Relaxed structures from a DFT study of interstitial O in amorphous In2O3

They can include metastable forms and reference structures, such as a clean host or a free molecule. Learned potentials proposed many of the starting structures, and made any amorphous part.

A periodic cell (In72O109), relaxed in r2SCAN:
181
Lattice="13.4489 0 0 0 13.4489 0 0 0 13.4489" pbc="T T T"
O 9.364 6.705 0.052
O 9.087 3.889 0.21
In 5.015 10.223 0.283
In 2.215 12.498 0.298
In 2.408 7.717 0.394
In 13.247 10.452 0.417
O 9.678 0.557 0.477
O 6.709 1.67 0.457
O 3.968 6.375 0.513
In 10.682 8.301 0.838
O 12.157 1.734 0.878
O 3.313 0.659 1.089
O 6.975 7.464 1.109
In 8.535 11.874 1.06
In 7.895 5.453 1.205
O 6.952 10.45 1.202
O 3.563 11.327 1.249
In 11.637 13.13 1.191
In 10.174 2.495 1.288
O 1.363 9.26 1.353
O 0.394 12.357 1.435
In 2.095 2.265 1.51
In 12.683 5.054 1.546
O 1.019 6.402 1.47
O 3.477 3.848 1.711
O 4.239 8.802 1.704
O 12.218 9.422 1.949
O 10.399 11.581 1.902
O 11.613 6.751 2.046
O 0.637 3.673 2.244
In 5.033 6.963 2.204
In 7.253 1.353 2.49
O 6.134 5.067 2.533
In 7.493 8.991 2.591
O 11.298 3.72 2.718
O 9.551 8.666 2.691
O 7.731 12.851 2.7
In 13.436 7.89 2.847
In 2.832 10.011 2.76
O 8.791 2.62 2.861
In 1.986 5.158 2.984
O 8.837 5.604 3.171
O 1.309 1.289 3.257
In 12.771 2.311 3.273
O 11.953 0.333 3.367
In 4.761 3.7 3.377
In 11.003 10.226 3.425
In 0.547 12.78 3.547
O 5.56 1.848 3.561
O 3.515 6.395 3.665
In 10.371 6.952 3.824
O 6.374 7.612 3.855
O 0.31 6.019 3.981
O 1.395 8.793 4.115
O 2.116 11.549 4.088
In 9.778 3.79 4.321
O 2.907 3.647 4.428
In 7.035 5.717 4.368
O 7.324 10.054 4.431
O 12.708 11.278 4.418
O 11.832 8.417 4.463
O 3.916 9.608 4.566
In 7.642 12.174 4.718
O 9.804 11.26 4.821
O 5.53 12.483 4.847
O 13.331 3.083 5.197
In 2.881 7.712 5.214
In 11.387 12.756 5.201
In 1.806 1.932 5.253
O 5.538 4.439 5.288
O 10.927 5.393 5.314
O 7.732 0.756 5.389
In 5.702 9.04 5.422
In 5.591 0.988 5.473
In 3.703 11.797 5.501
O 0.261 0.237 5.65
O 10.452 2.213 5.586
In 0.829 10.214 5.576
O 8.215 4.602 5.71
O 9.461 7.717 5.667
In 13.102 5.275 5.765
O 3.396 0.558 6.048
In 8.772 9.683 6.045
In 3.631 4.578 6.273
O 1.887 5.769 6.326
O 4.683 7.305 6.256
In 11.478 8.334 6.551
In 9.085 1.223 6.941
In 12.081 2.418 6.869
O 2.035 8.711 6.893
O 4.77 10.601 6.935
O 2.052 11.387 6.903
O 7.871 11.421 6.854
O 2.429 2.932 7.033
In 9.359 5.906 6.97
O 12.794 9.885 6.978
O 10.607 13.048 7.037
O 7.097 8.693 7.071
In 6.663 3.985 7.151
O 12.862 6.902 7.191
O 5.558 2.106 7.25
In 1.032 13.128 7.512
O 12.866 4.242 7.66
O 2.016 5.665 7.83
O 10.187 9.996 7.77
O 4.858 4.91 7.942
In 5.709 7.139 8.026
In 3.688 1.523 8.111
O 8.08 2.805 8.147
O 7.458 5.877 8.082
O 0.054 1.538 8.194
O 10.405 7.336 8.206
In 3.26 9.89 8.213
In 6.489 10.511 8.18
O 10.756 1.8 8.446
O 10.213 4.622 8.397
In 1.117 7.569 8.386
In 9.331 11.938 8.439
O 8.166 0.173 8.561
In 1.078 3.456 8.648
In 12.2 10.45 8.845
In 11.831 5.773 8.895
O 2.431 0.088 9.036
O 5.233 8.981 9.034
O 13.19 12.268 9.066
In 6.805 1.527 9.325
In 9.325 8.642 9.416
O 2.95 2.984 9.603
O 2.794 8.217 9.637
In 12.026 0.643 9.664
In 9.643 3.044 9.659
O 8.21 10.434 9.688
O 5.882 11.799 9.677
O 4.906 1.017 9.808
O 0.158 6.39 9.847
O 0.199 9.19 9.788
In 4.422 4.484 9.983
O 2.77 11.033 9.996
In 7.434 5.595 10.205
O 5.445 6.426 10.168
O 6.335 3.692 10.306
O 11.009 9.52 10.343
O 10.53 12.552 10.271
In 4.175 12.612 10.421
O 0.465 3.644 10.707
O 8.142 7.502 10.737
In 1.176 12.536 10.658
O 11.149 6.425 10.874
In 4.717 8.226 10.89
O 8.136 1.665 11.042
O 0.111 0.82 11.136
O 8.894 4.402 11.066
In 12.522 7.943 11.142
In 1.868 9.415 11.143
O 10.987 2.003 11.225
In 6.993 11.24 11.312
In 2.439 2.135 11.443
In 1.135 5.466 11.462
O 3.161 5.04 11.568
O 2.78 0.018 11.848
In 9.62 0.413 11.805
In 10.518 10.771 11.946
O 6.213 9.383 12.064
O 1.062 7.475 12.154
In 12.804 2.484 12.348
O 1.177 11.112 12.301
O 8.626 12.023 12.347
O 4.328 2.563 12.392
In 7.385 3.119 12.352
In 10.325 5.235 12.355
O 3.529 9.013 12.403
O 5.345 12.268 12.41
In 7.853 8.148 12.731
O 12.035 9.042 12.796
O 11.892 11.929 12.92
O 12.185 4.497 13.035
O 1.329 2.649 13.086
O 6.481 4.832 13.085
O 9.32 9.546 13.186
In 4.956 0.751 13.274
In 4.372 4.488 13.289

A periodic cell (In72O109), relaxed in HSE06:
181
Lattice="13.4489 0 0 0 13.4489 0 0 0 13.4489" pbc="T T T"
O 9.37 6.692 0.05
O 9.058 3.88 0.216
In 5.031 10.206 0.292
In 2.214 12.49 0.286
In 2.39 7.708 0.385
In 13.258 10.436 0.42
O 9.69 0.561 0.466
O 6.723 1.663 0.491
O 3.933 6.362 0.538
In 10.699 8.283 0.837
O 12.156 1.706 0.878
O 3.298 0.653 1.07
O 6.982 7.466 1.096
In 8.538 11.895 1.077
In 7.893 5.463 1.205
O 6.973 10.451 1.206
O 3.567 11.314 1.217
In 11.641 13.121 1.192
In 10.197 2.509 1.269
O 1.384 9.26 1.342
O 0.404 12.342 1.442
In 2.087 2.26 1.508
O 0.996 6.412 1.491
In 12.673 5.047 1.55
O 3.477 3.828 1.718
O 4.256 8.807 1.704
O 10.391 11.602 1.93
O 12.229 9.411 1.954
O 11.61 6.741 2.062
O 0.639 3.678 2.237
In 5.023 6.967 2.205
In 7.282 1.371 2.513
O 6.119 5.077 2.535
In 7.502 8.986 2.585
O 11.311 3.706 2.726
O 9.554 8.657 2.681
In 2.838 10.013 2.748
O 7.721 12.862 2.706
O 8.837 2.605 2.864
In 13.431 7.875 2.868
In 1.974 5.161 2.989
O 1.301 1.296 3.249
O 8.828 5.609 3.17
In 12.78 2.311 3.281
O 11.963 0.333 3.392
In 4.753 3.707 3.386
In 11.008 10.212 3.415
O 5.598 1.882 3.578
In 0.551 12.782 3.557
O 3.496 6.403 3.653
In 10.365 6.955 3.828
O 6.378 7.616 3.84
O 0.312 6.008 3.998
O 1.392 8.793 4.118
O 2.122 11.545 4.071
In 9.783 3.805 4.316
O 2.905 3.636 4.438
In 7.024 5.723 4.357
O 7.326 10.05 4.426
O 12.705 11.287 4.439
O 11.824 8.414 4.461
O 3.918 9.61 4.553
In 7.614 12.165 4.715
O 9.8 11.229 4.809
O 5.516 12.488 4.845
O 13.314 3.075 5.208
In 2.892 7.719 5.21
In 11.341 12.73 5.171
In 1.8 1.92 5.259
O 5.524 4.465 5.285
O 10.923 5.404 5.311
O 7.723 0.731 5.399
In 5.702 9.053 5.407
In 5.589 0.988 5.467
In 3.692 11.805 5.494
O 0.347 0.245 5.641
O 10.417 2.266 5.622
In 0.826 10.207 5.575
O 8.205 4.639 5.708
O 9.479 7.734 5.683
In 13.112 5.268 5.775
O 3.424 0.569 6.039
In 8.77 9.688 6.052
O 4.695 7.344 6.248
In 3.62 4.544 6.281
O 1.921 5.778 6.338
In 11.48 8.319 6.546
In 9.067 1.229 6.938
In 12.049 2.451 6.884
O 2.044 8.719 6.886
O 4.759 10.621 6.936
O 2.039 11.39 6.885
O 7.865 11.416 6.854
O 2.411 2.918 7.049
In 9.362 5.914 6.975
O 12.808 9.841 6.991
O 10.577 13.06 6.997
In 6.659 3.998 7.137
O 7.089 8.713 7.055
O 5.545 2.135 7.221
O 12.856 6.891 7.185
In 1.011 13.118 7.514
O 12.891 4.239 7.675
O 2.025 5.702 7.808
O 10.195 10.022 7.784
O 4.856 4.919 7.927
In 5.716 7.152 8.006
In 3.691 1.51 8.094
O 7.455 5.886 8.082
O 0.004 1.523 8.187
O 8.065 2.819 8.152
O 10.403 7.347 8.218
In 3.256 9.908 8.201
In 6.479 10.517 8.174
O 10.731 1.799 8.447
O 10.234 4.633 8.389
In 1.122 7.586 8.366
In 9.317 11.949 8.43
O 8.156 0.183 8.555
In 1.058 3.377 8.674
In 12.209 10.429 8.846
In 11.845 5.782 8.893
O 2.4 0.109 9.012
O 5.236 8.977 9.014
O 13.171 12.256 9.059
In 6.811 1.544 9.331
In 9.337 8.665 9.425
O 2.958 2.975 9.615
In 9.643 3.065 9.648
O 2.79 8.257 9.624
In 11.981 0.629 9.66
O 8.205 10.439 9.681
O 5.861 11.755 9.702
O 4.917 0.99 9.755
O 0.173 6.415 9.819
O 0.199 9.188 9.809
In 4.436 4.495 9.954
O 2.77 11.062 9.981
In 7.43 5.607 10.196
O 5.445 6.446 10.154
O 6.329 3.713 10.312
O 10.493 12.567 10.28
O 11.015 9.532 10.36
In 4.182 12.619 10.439
In 1.167 12.57 10.644
O 0.467 3.671 10.716
O 8.163 7.501 10.74
O 11.213 6.382 10.896
In 4.726 8.251 10.867
O 0.021 0.785 11.133
O 8.096 1.664 11.066
O 8.885 4.411 11.053
In 1.883 9.447 11.132
O 10.955 2.015 11.217
In 12.543 7.932 11.151
In 6.997 11.239 11.318
In 1.209 5.491 11.369
In 2.531 2.163 11.482
O 3.195 4.985 11.565
O 2.763 0.031 11.824
In 9.595 0.427 11.807
In 10.511 10.777 11.952
O 1.095 7.446 12.133
O 6.224 9.387 12.072
In 12.804 2.467 12.337
O 1.176 11.128 12.288
O 4.382 2.548 12.439
In 7.376 3.119 12.371
In 10.311 5.221 12.352
O 3.534 8.998 12.384
O 8.621 12.017 12.363
O 5.354 12.298 12.407
In 7.872 8.147 12.728
O 12.072 8.995 12.816
O 11.884 11.88 12.958
O 1.331 2.583 13.072
O 12.086 4.404 13.104
O 6.474 4.819 13.109
O 9.352 9.517 13.168
In 4.985 0.737 13.334
In 4.386 4.489 13.313

A periodic cell (In72O109, charge -1, net moment 1 μB), relaxed in HSE06:
181
Lattice="13.4489 0 0 0 13.4489 0 0 0 13.4489" pbc="T T T"
O 9.385 6.667 0.013
In 5.092 0.616 0.064
O 9.012 3.846 0.211
In 2.388 7.682 0.333
In 5.049 10.228 0.291
In 2.213 12.491 0.279
In 13.269 10.428 0.385
O 9.728 0.571 0.466
O 3.982 6.384 0.465
O 6.816 1.56 0.64
In 10.694 8.287 0.827
O 12.206 1.677 0.9
O 3.314 0.634 1.097
O 7.013 7.462 1.088
In 8.541 11.951 1.099
In 10.259 2.547 1.234
In 7.925 5.455 1.202
O 6.99 10.479 1.219
O 3.578 11.33 1.224
In 11.66 13.109 1.184
O 1.395 9.242 1.3
O 1.005 6.412 1.444
O 0.405 12.337 1.446
In 2.096 2.241 1.526
In 12.67 5.054 1.592
O 3.493 3.816 1.73
O 4.278 8.821 1.677
O 12.234 9.438 1.945
O 10.389 11.615 1.94
O 11.595 6.76 2.039
O 0.659 3.659 2.204
In 5.05 6.98 2.155
O 6.128 5.068 2.518
In 7.515 9.001 2.579
In 7.35 1.387 2.686
O 11.339 3.709 2.747
O 9.562 8.665 2.68
In 2.838 10.008 2.722
In 13.431 7.888 2.813
O 7.726 12.857 2.759
O 8.91 2.625 2.872
In 1.969 5.166 2.96
O 8.834 5.625 3.171
O 1.318 1.294 3.278
In 12.795 2.298 3.273
O 11.972 0.327 3.409
In 4.735 3.744 3.431
In 11.015 10.222 3.416
O 5.596 1.921 3.627
O 3.519 6.4 3.562
In 0.554 12.78 3.56
In 10.383 6.962 3.832
O 6.382 7.627 3.818
O 0.202 5.944 3.854
O 1.39 8.788 4.07
O 2.125 11.541 4.053
In 9.813 3.828 4.328
In 7.017 5.734 4.349
O 2.866 3.666 4.448
O 7.334 10.055 4.433
O 12.712 11.283 4.441
O 11.84 8.422 4.454
O 3.93 9.621 4.522
O 9.813 11.226 4.827
In 7.608 12.165 4.753
O 5.508 12.504 4.879
In 2.902 7.702 5.145
O 13.32 3.087 5.205
In 11.366 12.732 5.199
In 1.784 1.942 5.299
O 5.474 4.529 5.307
O 10.933 5.414 5.31
O 7.712 0.77 5.369
In 5.706 9.068 5.4
In 5.563 1.004 5.501
In 3.676 11.798 5.484
O 0.319 0.245 5.648
O 10.419 2.293 5.647
In 0.808 10.175 5.57
O 8.181 4.652 5.71
In 13.215 5.282 5.73
O 9.495 7.74 5.691
O 3.406 0.591 6.048
In 8.785 9.697 6.062
O 1.961 6.019 6.234
O 4.705 7.391 6.239
In 3.494 4.651 6.283
In 11.507 8.307 6.544
O 2.036 8.743 6.824
In 9.054 1.254 6.941
In 12.04 2.532 6.913
O 4.739 10.622 6.943
O 2.017 11.395 6.858
O 7.842 11.431 6.859
In 9.363 5.909 6.971
O 12.759 9.886 6.984
O 10.535 13.061 6.997
O 2.392 2.963 7.095
In 6.604 4.029 7.147
O 12.9 6.874 7.115
O 7.107 8.725 7.058
O 5.532 2.156 7.247
In 0.964 13.103 7.517
O 12.992 4.268 7.668
O 10.158 10.021 7.797
O 4.777 4.997 7.908
In 5.723 7.163 7.998
In 3.664 1.495 8.106
O 7.436 5.879 8.1
In 1.442 7.174 8.056
O 13.415 1.525 8.202
O 8.057 2.857 8.151
O 10.43 7.332 8.219
In 3.194 9.916 8.169
In 6.46 10.52 8.18
O 10.305 4.605 8.315
O 10.712 1.801 8.438
In 9.287 11.965 8.438
O 8.128 0.215 8.556
In 1.045 3.304 8.81
In 11.897 5.778 8.842
In 12.196 10.412 8.872
O 2.36 0.08 8.993
O 5.264 8.96 9.014
O 2.097 5.331 9.101
O 13.134 12.263 9.051
In 6.784 1.601 9.346
In 9.304 8.653 9.396
O 2.769 8.249 9.507
In 9.658 3.101 9.623
In 11.936 0.614 9.656
O 4.914 0.932 9.73
O 2.965 2.841 9.683
O 0.228 6.538 9.672
O 8.188 10.438 9.685
O 5.85 11.712 9.746
In 4.305 4.542 9.909
O 0.129 9.369 10.019
O 2.776 11.06 9.965
O 6.223 3.71 10.229
In 7.344 5.558 10.233
O 5.377 6.432 10.197
O 10.447 12.559 10.285
O 10.954 9.496 10.367
In 4.18 12.594 10.458
In 1.151 12.592 10.649
O 8.144 7.461 10.712
O 0.26 3.746 10.757
O 11.363 6.289 10.896
In 4.735 8.276 10.856
O 8.875 4.411 11.018
O 7.986 1.624 11.137
In 12.57 7.939 11.147
In 1.891 9.44 11.077
O 13.368 0.727 11.161
O 10.901 2.025 11.203
In 1.315 5.478 11.196
In 7.016 11.216 11.34
In 2.808 2.174 11.619
O 3.179 4.662 11.698
O 2.792 0.017 11.824
In 9.567 0.45 11.812
In 10.489 10.781 11.932
O 1.152 7.382 12.054
O 6.234 9.364 12.082
In 12.842 2.461 12.326
In 10.311 5.178 12.323
O 3.52 9.008 12.346
O 1.212 11.157 12.301
O 8.622 12.024 12.385
In 7.294 3.023 12.477
O 5.384 12.233 12.476
O 4.662 2.456 12.566
In 7.883 8.113 12.701
O 12.095 8.943 12.837
O 11.875 11.844 12.957
O 1.393 2.463 13.052
O 6.509 4.824 13.08
O 9.35 9.492 13.139
O 11.935 4.264 13.242
In 4.453 4.468 13.376

A periodic cell (In72O109, charge -2), relaxed in r2SCAN:
181
Lattice="13.4489 0 0 0 13.4489 0 0 0 13.4489" pbc="T T T"
O 9.36 6.684 0.029
In 5.118 0.596 0.099
O 8.97 3.845 0.202
In 2.402 7.694 0.342
In 5.018 10.227 0.278
In 2.219 12.524 0.304
O 4.029 6.422 0.406
In 13.26 10.454 0.382
O 9.753 0.602 0.469
O 6.865 1.531 0.641
In 10.666 8.306 0.833
O 12.264 1.686 0.937
O 3.341 0.653 1.139
O 6.991 7.468 1.097
In 8.536 11.91 1.079
In 10.306 2.598 1.192
In 7.912 5.452 1.19
O 6.955 10.474 1.218
In 11.655 13.127 1.191
O 1.371 9.245 1.318
O 3.586 11.357 1.264
O 1.023 6.41 1.424
In 2.096 2.252 1.528
O 0.397 12.346 1.458
In 12.679 5.068 1.6
O 3.496 3.846 1.689
O 4.244 8.813 1.684
O 12.224 9.455 1.943
O 10.393 11.597 1.917
O 11.589 6.779 2.021
In 5.053 6.976 2.147
O 0.666 3.659 2.203
O 6.141 5.051 2.479
In 7.503 9 2.581
In 7.401 1.369 2.699
O 9.556 8.676 2.698
In 2.827 10.014 2.736
O 7.738 12.825 2.749
O 8.939 2.64 2.849
O 11.351 3.739 2.76
In 13.435 7.907 2.795
In 1.979 5.166 2.957
O 8.839 5.626 3.166
O 1.322 1.284 3.285
In 12.788 2.289 3.258
O 11.957 0.315 3.407
In 4.75 3.708 3.38
In 11.014 10.238 3.432
O 5.584 1.865 3.575
O 3.535 6.398 3.56
In 0.547 12.769 3.563
O 0.176 5.942 3.808
In 10.391 6.959 3.836
O 6.375 7.618 3.825
O 1.393 8.779 4.083
O 2.121 11.54 4.072
In 9.826 3.816 4.331
In 7.025 5.718 4.343
O 2.876 3.648 4.409
O 7.338 10.046 4.439
O 12.714 11.263 4.448
O 11.848 8.43 4.461
O 3.929 9.619 4.534
O 9.813 11.257 4.84
In 7.641 12.163 4.754
O 5.528 12.485 4.883
O 13.327 3.092 5.2
In 2.903 7.693 5.159
In 11.413 12.76 5.241
O 7.732 0.798 5.324
In 1.779 1.948 5.296
O 5.502 4.471 5.254
O 10.945 5.401 5.315
In 5.71 9.062 5.414
In 5.564 0.999 5.482
In 3.682 11.786 5.497
O 0.258 0.223 5.647
O 10.452 2.256 5.634
In 0.807 10.153 5.596
O 8.199 4.624 5.708
In 13.227 5.292 5.711
O 9.489 7.719 5.687
O 3.39 0.562 6.036
In 8.796 9.687 6.058
O 1.96 5.983 6.182
O 4.72 7.364 6.23
In 3.527 4.645 6.252
In 11.516 8.305 6.565
In 9.066 1.244 6.939
In 12.045 2.582 6.941
O 2.033 8.693 6.867
O 4.74 10.601 6.944
O 2.02 11.374 6.877
O 7.841 11.429 6.856
In 9.38 5.886 6.982
O 12.754 9.907 7.01
O 10.544 13.038 7.037
O 2.437 2.955 7.072
In 6.632 4.011 7.142
O 12.92 6.874 7.081
O 7.128 8.706 7.084
O 5.548 2.12 7.25
In 0.971 13.108 7.512
O 13.039 4.306 7.673
O 4.856 5 7.835
O 10.147 9.994 7.787
In 5.743 7.141 8.003
In 3.67 1.459 8.11
O 8.082 2.847 8.138
O 7.478 5.868 8.127
In 1.463 7.068 8.095
O 0.006 1.557 8.195
O 10.434 7.306 8.225
In 3.188 9.887 8.199
In 6.458 10.514 8.186
O 10.362 4.55 8.285
O 10.715 1.788 8.439
O 8.108 0.203 8.542
In 9.28 11.952 8.452
In 1.103 3.364 8.808
In 11.906 5.772 8.896
In 12.153 10.455 8.887
O 2.386 0.021 8.994
O 5.238 8.957 9.004
O 13.129 12.3 9.033
O 2.244 5.31 9.086
In 6.771 1.607 9.336
In 9.252 8.605 9.374
In 11.964 0.624 9.647
In 9.659 3.091 9.635
O 2.751 8.231 9.574
O 2.955 2.76 9.678
O 0.093 6.769 9.693
O 8.18 10.424 9.684
O 5.854 11.722 9.743
O 4.914 0.922 9.761
In 4.19 4.57 9.81
O 2.784 11.034 10
O 6.148 3.684 10.172
O 5.329 6.423 10.178
O 0.068 9.609 10.182
In 7.271 5.522 10.279
O 10.897 9.456 10.35
O 10.467 12.532 10.274
In 4.171 12.582 10.471
O 0.194 3.848 10.724
O 8.09 7.442 10.711
In 1.145 12.561 10.662
O 11.267 6.302 10.935
In 4.703 8.271 10.861
O 8.832 4.381 11.017
In 1.335 5.599 11.043
O 8.003 1.617 11.114
In 12.506 7.989 11.117
In 1.868 9.434 11.13
O 13.396 0.744 11.159
O 10.92 2.033 11.209
In 7.019 11.215 11.343
In 2.857 2.188 11.634
O 3.129 4.608 11.695
O 2.805 0.025 11.848
In 9.591 0.446 11.815
In 10.508 10.756 11.938
O 1.158 7.452 12.063
O 6.224 9.36 12.067
In 12.868 2.5 12.301
In 10.266 5.171 12.329
O 3.535 9.053 12.385
O 1.24 11.185 12.358
O 8.631 12.037 12.377
In 7.246 3 12.459
O 5.388 12.213 12.492
O 4.744 2.453 12.577
In 7.857 8.109 12.697
O 12.031 9.006 12.823
O 11.88 11.891 12.93
O 1.403 2.446 13.047
O 6.521 4.879 12.98
O 9.297 9.529 13.171
O 11.85 4.199 13.304
In 4.458 4.496 13.32

A periodic cell (In72O109, charge -2), relaxed in HSE06:
181
Lattice="13.4489 0 0 0 13.4489 0 0 0 13.4489" pbc="T T T"
O 9.367 6.664 0.027
In 5.096 0.605 0.077
O 8.98 3.841 0.222
In 2.372 7.666 0.321
In 5.041 10.229 0.286
In 2.216 12.51 0.294
In 13.276 10.428 0.386
O 9.746 0.587 0.453
O 3.99 6.405 0.453
O 6.82 1.541 0.672
In 10.688 8.284 0.827
O 12.232 1.673 0.921
O 3.321 0.645 1.114
O 7.003 7.466 1.085
In 8.548 11.943 1.096
In 10.292 2.573 1.211
In 7.911 5.462 1.195
O 6.993 10.484 1.216
O 3.579 11.338 1.236
In 11.668 13.114 1.182
O 1.402 9.228 1.316
O 0.997 6.408 1.437
In 2.093 2.25 1.522
O 0.4 12.335 1.463
In 12.67 5.057 1.59
O 3.497 3.827 1.7
O 4.321 8.847 1.715
O 12.239 9.441 1.949
O 10.396 11.619 1.94
O 11.591 6.763 2.035
O 0.663 3.664 2.199
In 5.046 6.983 2.155
O 6.129 5.066 2.492
In 7.506 9.002 2.575
In 7.384 1.376 2.708
O 9.559 8.67 2.678
In 2.847 10.009 2.731
O 11.352 3.718 2.755
In 13.435 7.891 2.814
O 7.745 12.843 2.765
O 8.944 2.615 2.869
In 1.972 5.167 2.959
O 8.832 5.623 3.165
O 1.318 1.292 3.275
In 12.799 2.293 3.268
O 11.972 0.323 3.425
In 4.745 3.719 3.393
In 11.018 10.223 3.419
O 5.605 1.897 3.612
O 3.507 6.42 3.551
In 0.555 12.774 3.572
O 0.195 5.942 3.835
In 10.38 6.964 3.831
O 6.388 7.62 3.817
O 1.385 8.786 4.091
O 2.132 11.543 4.053
In 9.826 3.825 4.33
In 7.016 5.722 4.337
O 2.877 3.654 4.417
O 7.335 10.048 4.436
O 11.84 8.425 4.452
O 3.921 9.623 4.542
O 12.712 11.278 4.461
O 9.811 11.225 4.829
In 7.613 12.157 4.758
O 5.515 12.491 4.888
O 13.328 3.091 5.202
In 2.895 7.696 5.166
In 11.363 12.733 5.204
In 1.792 1.941 5.293
O 5.491 4.501 5.254
O 10.93 5.416 5.301
O 7.726 0.77 5.357
In 5.706 9.064 5.398
In 5.568 0.997 5.495
In 3.673 11.788 5.496
O 0.336 0.248 5.645
In 0.801 10.151 5.597
O 10.437 2.301 5.66
O 8.188 4.653 5.708
In 13.226 5.284 5.719
O 9.501 7.744 5.69
O 3.412 0.569 6.041
In 8.789 9.697 6.073
O 1.97 5.986 6.2
O 4.715 7.39 6.224
In 3.522 4.64 6.26
In 11.519 8.293 6.548
In 9.064 1.256 6.944
In 12.06 2.563 6.931
O 2.024 8.69 6.873
O 2.003 11.373 6.863
O 7.831 11.43 6.865
In 9.371 5.91 6.973
O 12.75 9.88 7.008
O 4.722 10.617 6.96
O 10.524 13.055 6.997
O 2.435 2.951 7.071
In 6.625 4.024 7.14
O 12.909 6.861 7.079
O 7.111 8.724 7.058
O 5.543 2.153 7.228
In 0.968 13.108 7.516
O 13.027 4.293 7.676
O 4.851 5.019 7.829
O 10.148 10.032 7.806
In 5.736 7.144 7.987
In 3.675 1.464 8.101
O 8.083 2.862 8.142
O 7.469 5.886 8.113
In 1.471 7.066 8.099
O 13.447 1.553 8.199
O 10.425 7.337 8.217
In 3.177 9.892 8.19
In 6.447 10.507 8.187
O 10.346 4.602 8.295
O 10.726 1.804 8.434
In 9.273 11.965 8.448
O 8.134 0.23 8.567
In 1.108 3.357 8.799
In 11.903 5.8 8.874
In 12.177 10.435 8.885
O 2.374 0.035 8.984
O 5.253 8.936 8.998
O 13.121 12.293 9.034
O 2.251 5.305 9.085
In 6.783 1.636 9.354
In 9.276 8.631 9.397
In 11.951 0.626 9.648
In 9.68 3.123 9.609
O 2.759 8.25 9.561
O 4.942 0.88 9.686
O 2.967 2.758 9.679
O 0.098 6.751 9.681
O 8.178 10.43 9.687
In 4.2 4.576 9.807
O 5.828 11.664 9.77
O 2.774 11.048 9.985
O 6.148 3.704 10.131
In 7.285 5.524 10.247
O 5.345 6.425 10.188
O 0.08 9.574 10.175
O 10.451 12.559 10.284
O 10.917 9.479 10.364
In 4.169 12.588 10.457
O 0.24 3.816 10.729
O 8.113 7.438 10.712
In 1.147 12.579 10.654
O 11.285 6.295 10.929
In 4.716 8.274 10.851
O 8.833 4.377 11.014
In 1.343 5.579 11.024
In 12.529 7.971 11.123
In 1.883 9.444 11.117
O 13.365 0.729 11.163
O 7.939 1.595 11.172
O 10.895 2.038 11.193
In 7.017 11.211 11.352
In 2.828 2.202 11.633
O 3.142 4.62 11.691
O 2.802 0.028 11.827
In 9.564 0.454 11.8
In 10.497 10.77 11.937
O 1.174 7.419 12.04
O 6.233 9.358 12.08
In 12.857 2.495 12.296
In 10.271 5.17 12.319
O 1.234 11.188 12.346
O 3.538 9.024 12.372
O 8.63 12.022 12.386
In 7.273 2.992 12.52
O 5.393 12.227 12.494
O 4.7 2.448 12.574
In 7.874 8.105 12.694
O 12.084 8.946 12.846
O 6.505 4.831 13.035
O 11.878 11.841 12.959
O 1.386 2.432 13.05
O 9.341 9.488 13.139
O 11.862 4.211 13.283
In 4.442 4.491 13.329
